Relaxed structures: Bi2Sb2S3

In Bi2Sb2S3, one Sb atom in 8 was replaced by Sn or Pb. All runs used one cell of 28 atoms, in which the atoms and the lattice relaxed.

Bi2Sb2S3 (R-3m), relaxed in r2SCAN+D3(BJ) (our DFT code):
{"group": "R-3m", "cell": {"a": 4.105, "c": 39.742}, "sites": [["Bi", "6c", 0, 0, 0.288], ["S", "3a", 0, 0, 0], ["S", "6c", 0, 0, 0.4137], ["Sb", "6c", 0, 0, 0.1467]]}

Bi2Sb2S3 (R-3m), relaxed in LDA (VASP):
{"group": "R-3m", "cell": {"a": 4.099, "c": 37.27}, "sites": [["Bi", "6c", 0, 0, 0.2863], ["S", "3a", 0, 0, 0], ["S", "6c", 0, 0, 0.418], ["Sb", "6c", 0, 0, 0.1452]]}

Bi2Sb2S3 (R-3m), relaxed in r2SCAN+rVV10 (our DFT code):
{"group": "R-3m", "cell": {"a": 4.11, "c": 39.697}, "sites": [["Bi", "6c", 0, 0, 0.2879], ["S", "3a", 0, 0, 0], ["S", "6c", 0, 0, 0.4138], ["Sb", "6c", 0, 0, 0.1467]]}

Bi2Sb2S3 (R-3m), relaxed in SCAN+rVV10 (VASP):
{"group": "R-3m", "cell": {"a": 4.124, "c": 38.457}, "sites": [["Bi", "6c", 0, 0, 0.2867], ["S", "3a", 0, 0, 0], ["S", "6c", 0, 0, 0.4164], ["Sb", "6c", 0, 0, 0.1459]]}

Bi2Sb2S3 (R-3m), relaxed in HSE06+D3(BJ) (our DFT code):
{"group": "R-3m", "cell": {"a": 4.065, "c": 37.844}, "sites": [["Bi", "6c", 0, 0, 0.2866], ["S", "3a", 0, 0, 0], ["S", "6c", 0, 0, 0.4166], ["Sb", "6c", 0, 0, 0.1459]]}

Sn substituting for Sb in Bi2Sb2S3 (R-3m), 1 in 8, relaxed in r2SCAN+D3(BJ) (our DFT code):
{"group": "R3m", "cell": {"a": 8.236, "c": 39.379}, "sites": [["Bi", "3a", 0, 0, 0.213], ["Bi", "3a", 0, 0, 0.7883], ["Bi", "9b", 0.0002, 0.5001, 0.2123], ["Bi", "9b", 0.0008, 0.5004, 0.7877], ["S", "3a", 0, 0, 0.0854], ["S", "3a", 0, 0, 0.5001], ["S", "3a", 0, 0, 0.9141], ["S", "9b", 0.0001, 0.5001, 0.5004], ["S", "9b", 0.0005, 0.5002, 0.0863], ["S", "9b", 0.1676, 0.3353, 0.2479], ["Sb", "3a", 0, 0, 0.3532], ["Sb", "9b", 0.0008, 0.5004, 0.6468], ["Sb", "9b", 0.0024, 0.5012, 0.3519], ["Sn", "3a", 0, 0, 0.6454]]}

Sn substituting for Sb in Bi2Sb2S3 (R-3m), 1 in 8, relaxed in rVV10 (our DFT code):
{"group": "R3m", "cell": {"a": 8.414, "c": 39.063}, "sites": [["Bi", "3a", 0, 0, 0.2135], ["Bi", "3a", 0, 0, 0.7871], ["Bi", "9b", 0.0003, 0.5001, 0.2131], ["Bi", "9b", 0.0008, 0.5004, 0.787], ["S", "3a", 0, 0, 0.0836], ["S", "3a", 0, 0, 0.4999], ["S", "3a", 0, 0, 0.9158], ["S", "9b", 0.0002, 0.5001, 0.0847], ["S", "9b", 0.1675, 0.3351, 0.8339], ["S", "9b", 0.1685, 0.3371, 0.2495], ["Sb", "3a", 0, 0, 0.354], ["Sb", "9b", 0.1667, 0.3334, 0.9793], ["Sb", "9b", 0.1674, 0.3347, 0.6859], ["Sn", "3a", 0, 0, 0.6464]]}

Sn substituting for Sb in Bi2Sb2S3 (R-3m), 1 in 8, relaxed in LDA (VASP):
{"group": "R3m", "cell": {"a": 8.203, "c": 37.179}, "sites": [["Bi", "3a", 0, 0, 0.2144], ["Bi", "3a", 0, 0, 0.7866], ["Bi", "9b", 0.0002, 0.5001, 0.2136], ["Bi", "9b", 0.0012, 0.5006, 0.7863], ["S", "3a", 0, 0, 0.0808], ["S", "3a", 0, 0, 0.4998], ["S", "3a", 0, 0, 0.9182], ["S", "9b", 0.0002, 0.5001, 0.0824], ["S", "9b", 0.1679, 0.3359, 0.8339], ["S", "9b", 0.1693, 0.3385, 0.252], ["Sb", "3a", 0, 0, 0.355], ["Sb", "9b", 0.0003, 0.5002, 0.6452], ["Sb", "9b", 0.0007, 0.5003, 0.3535], ["Sn", "3a", 0, 0, 0.6446]]}

Sn substituting for Sb in Bi2Sb2S3 (R-3m), 1 in 8, relaxed in r2SCAN+rVV10 (our DFT code):
{"group": "R3m", "cell": {"a": 8.244, "c": 39.318}, "sites": [["Bi", "3a", 0, 0, 0.2117], ["Bi", "3a", 0, 0, 0.7868], ["Bi", "9b", 0.1668, 0.3336, 0.1209], ["Bi", "9b", 0.1671, 0.3342, 0.5456], ["S", "3a", 0, 0, 0.0857], ["S", "3a", 0, 0, 0.4999], ["S", "3a", 0, 0, 0.9147], ["S", "9b", 0.0004, 0.5002, 0.4995], ["S", "9b", 0.0026, 0.5013, 0.0851], ["S", "9b", 0.1668, 0.3336, 0.2471], ["Sb", "3a", 0, 0, 0.6467], ["Sb", "9b", 0.167, 0.334, 0.6866], ["Sb", "9b", 0.1681, 0.3363, 0.9815], ["Sn", "3a", 0, 0, 0.355]]}

Sn substituting for Sb in Bi2Sb2S3 (R-3m), 1 in 8, relaxed in SCAN+rVV10 (VASP):
{"group": "R3m", "cell": {"a": 8.252, "c": 38.547}, "sites": [["Bi", "3a", 0, 0, 0.2124], ["Bi", "3a", 0, 0, 0.7863], ["Bi", "9b", 0.1668, 0.3336, 0.1203], ["Bi", "9b", 0.1671, 0.3343, 0.5466], ["S", "3a", 0, 0, 0.0839], ["S", "3a", 0, 0, 0.5], ["S", "3a", 0, 0, 0.917], ["S", "9b", 0.0016, 0.5008, 0.0835], ["S", "9b", 0.1667, 0.3334, 0.833], ["S", "9b", 0.1669, 0.3338, 0.2489], ["Sb", "3a", 0, 0, 0.6458], ["Sb", "9b", 0.1669, 0.3338, 0.6871], ["Sb", "9b", 0.1677, 0.3353, 0.9806], ["Sn", "3a", 0, 0, 0.3547]]}

Pb substituting for Sb in Bi2Sb2S3 (R-3m), 1 in 8, relaxed in r2SCAN+D3(BJ) (our DFT code) (doubtful):
{"group": "R3m", "cell": {"a": 8.197, "c": 40.014}, "sites": [["Bi", "3a", 0, 0, 0.2116], ["Bi", "3a", 0, 0, 0.788], ["Bi", "9b", 0.0005, 0.5002, 0.7885], ["Bi", "9b", 0.1671, 0.3342, 0.5454], ["Pb", "3a", 0, 0, 0.3599], ["S", "3a", 0, 0, 0.0867], ["S", "3a", 0, 0, 0.5], ["S", "3a", 0, 0, 0.9139], ["S", "9b", 0.1667, 0.3334, 0.42], ["S", "9b", 0.167, 0.334, 0.2466], ["S", "9b", 0.1672, 0.3344, 0.8332], ["Sb", "3a", 0, 0, 0.6457], ["Sb", "9b", 0.1683, 0.3365, 0.6847], ["Sb", "9b", 0.17, 0.34, 0.9796]]}

Pb substituting for Sb in Bi2Sb2S3 (R-3m), 1 in 8, relaxed in rVV10 (our DFT code) (doubtful: the k-mesh, or the interpolation on it, may be too coarse):
{"group": "R3m", "cell": {"a": 8.374, "c": 39.673}, "sites": [["Bi", "3a", 0, 0, 0.2125], ["Bi", "3a", 0, 0, 0.7871], ["Bi", "9b", 0.0006, 0.5003, 0.7877], ["Bi", "9b", 0.1671, 0.3342, 0.5463], ["Pb", "3a", 0, 0, 0.3599], ["S", "3a", 0, 0, 0.0849], ["S", "3a", 0, 0, 0.5], ["S", "3a", 0, 0, 0.9158], ["S", "9b", 0.0001, 0.5001, 0.085], ["S", "9b", 0.1671, 0.3341, 0.2483], ["S", "9b", 0.1672, 0.3344, 0.8332], ["Sb", "3a", 0, 0, 0.6453], ["Sb", "9b", 0.1683, 0.3365, 0.6854], ["Sb", "9b", 0.1691, 0.3382, 0.979]]}

Pb substituting for Sb in Bi2Sb2S3 (R-3m), 1 in 8, relaxed in LDA (VASP) (doubtful: the k-mesh, or the interpolation on it, may be too coarse):
{"group": "R3m", "cell": {"a": 8.165, "c": 37.771}, "sites": [["Bi", "3a", 0, 0, 0.2132], ["Bi", "3a", 0, 0, 0.7865], ["Bi", "9b", 0.0005, 0.5002, 0.787], ["Bi", "9b", 0.1673, 0.3347, 0.547], ["Pb", "3a", 0, 0, 0.3602], ["S", "3a", 0, 0, 0.0825], ["S", "3a", 0, 0, 0.5001], ["S", "3a", 0, 0, 0.9185], ["S", "9b", 0.0003, 0.5002, 0.0827], ["S", "9b", 0.1669, 0.3338, 0.8333], ["S", "9b", 0.1671, 0.3342, 0.2507], ["Sb", "3a", 0, 0, 0.6444], ["Sb", "9b", 0.1685, 0.3369, 0.6863], ["Sb", "9b", 0.1689, 0.3377, 0.9778]]}

Pb substituting for Sb in Bi2Sb2S3 (R-3m), 1 in 8, relaxed in r2SCAN+rVV10 (our DFT code) (doubtful: the k-mesh, or the interpolation on it, may be too coarse):
{"group": "R3m", "cell": {"a": 8.205, "c": 39.982}, "sites": [["Bi", "3a", 0, 0, 0.2121], ["Bi", "3a", 0, 0, 0.7883], ["Bi", "9b", 0.0009, 0.5004, 0.7879], ["Bi", "9b", 0.1669, 0.3338, 0.5449], ["Pb", "3a", 0, 0, 0.64], ["S", "3a", 0, 0, 0.0859], ["S", "3a", 0, 0, 0.5], ["S", "3a", 0, 0, 0.9134], ["S", "9b", 0.0006, 0.5003, 0.0866], ["S", "9b", 0.0009, 0.5004, 0.5001], ["S", "9b", 0.1667, 0.3334, 0.2469], ["Sb", "3a", 0, 0, 0.3543], ["Sb", "9b", 0.0032, 0.5016, 0.6486], ["Sb", "9b", 0.0068, 0.5034, 0.3537]]}

Pb substituting for Sb in Bi2Sb2S3 (R-3m), 1 in 8, relaxed in SCAN+rVV10 (VASP) (doubtful: the k-mesh, or the interpolation on it, may be too coarse):
{"group": "R3m", "cell": {"a": 8.21, "c": 39.244}, "sites": [["Bi", "3a", 0, 0, 0.2126], ["Bi", "3a", 0, 0, 0.7878], ["Bi", "9b", 0.0015, 0.5007, 0.787], ["Bi", "9b", 0.1667, 0.3334, 0.5455], ["Pb", "3a", 0, 0, 0.6417], ["S", "3a", 0, 0, 0.0835], ["S", "3a", 0, 0, 0.4998], ["S", "3a", 0, 0, 0.9149], ["S", "9b", 0.0003, 0.5001, 0.9149], ["S", "9b", 0.0006, 0.5003, 0.0849], ["S", "9b", 0.0007, 0.5003, 0.4999], ["Sb", "3a", 0, 0, 0.355], ["Sb", "9b", 0.0033, 0.5017, 0.6481], ["Sb", "9b", 0.0053, 0.5027, 0.3547]]}

Pb substituting for Sb in Bi2Sb2S3 (R-3m), 1 in 8, relaxed in HSE06+D3(BJ) (our DFT code):
{"group": "R3m", "cell": {"a": 8.083, "c": 38.582}, "sites": [["Bi", "3a", 0, 0, 0.2129], ["Bi", "3a", 0, 0, 0.7873], ["Bi", "9b", 0.0008, 0.5004, 0.7874], ["Bi", "9b", 0.1671, 0.3342, 0.5465], ["Pb", "3a", 0, 0, 0.3603], ["S", "3a", 0, 0, 0.0841], ["S", "3a", 0, 0, 0.5], ["S", "3a", 0, 0, 0.9165], ["S", "9b", 0.1676, 0.3351, 0.2491], ["S", "9b", 0.1677, 0.3354, 0.4177], ["S", "9b", 0.168, 0.336, 0.8333], ["Sb", "3a", 0, 0, 0.6454], ["Sb", "9b", 0.1688, 0.3376, 0.6855], ["Sb", "9b", 0.17, 0.34, 0.9783]]}
